Relaxed crystal structures

Ca2CoOsSi2 (P-4m2), relaxed in r2SCAN:
{"group": "P-4m2", "cell": {"a": 4.096, "c": 6.853}, "sites": [["Ca", "2g", 0, 0.5, 0.3234], ["Co", "1a", 0, 0, 0], ["Os", "1b", 0.5, 0.5, 0], ["Si", "2g", 0, 0.5, 0.8285]]}

Ca2Co3Zn14 (R-3m), relaxed in r2SCAN:
{"group": "R-3m", "cell": {"a": 8.805, "c": 12.808}, "sites": [["Ca", "6c", 0, 0, 0.3418], ["Zn", "6c", 0, 0, 0.1074], ["Co", "9d", 0.5, 0, 0.5], ["Zn", "18f", 0.2901, 0, 0], ["Zn", "18h", 0.5059, 0.4941, 0.1502]]}

CaCoRu2Si2 (Cmmm), relaxed in r2SCAN:
{"group": "Cmmm", "cell": {"a": 5.67, "b": 9.082, "c": 3.566}, "sites": [["Ca", "2a", 0, 0, 0], ["Co", "2c", 0.5, 0, 0.5], ["Ru", "4f", 0.25, 0.25, 0.5], ["Si", "4i", 0, 0.3416, 0]]}

CaCoRh2Si2 (Cmmm), relaxed in r2SCAN:
{"group": "Cmmm", "cell": {"a": 5.607, "b": 9.213, "c": 3.521}, "sites": [["Ca", "2a", 0, 0, 0], ["Co", "2c", 0.5, 0, 0.5], ["Rh", "4f", 0.25, 0.25, 0.5], ["Si", "4i", 0, 0.3467, 0]]}

CaCoIr2Si2 (Cmmm), relaxed in r2SCAN:
{"group": "Cmmm", "cell": {"a": 5.595, "b": 9.137, "c": 3.573}, "sites": [["Ca", "2a", 0, 0, 0], ["Co", "2c", 0.5, 0, 0.5], ["Ir", "4f", 0.25, 0.25, 0.5], ["Si", "4i", 0, 0.347, 0]]}

Ca2Co3Zn6Al8 (R-3m), relaxed in r2SCAN:
{"group": "R-3m", "cell": {"a": 8.898, "c": 12.644}, "sites": [["Ca", "6c", 0, 0, 0.3435], ["Al", "6c", 0, 0, 0.1071], ["Co", "9d", 0.5, 0, 0.5], ["Al", "18f", 0.296, 0, 0], ["Zn", "18h", 0.5046, 0.4954, 0.15]]}

Ca2CoRu3Si4 (P-4m2), relaxed in r2SCAN:
{"group": "P-4m2", "cell": {"a": 4.111, "c": 9.71}, "sites": [["Ca", "2g", 0, 0.5, 0.2481], ["Co", "1a", 0, 0, 0], ["Ru", "1b", 0.5, 0.5, 0], ["Ru", "1c", 0.5, 0.5, 0.5], ["Ru", "1d", 0, 0, 0.5], ["Si", "2g", 0, 0.5, 0.8861], ["Si", "2g", 0, 0.5, 0.6169]]}
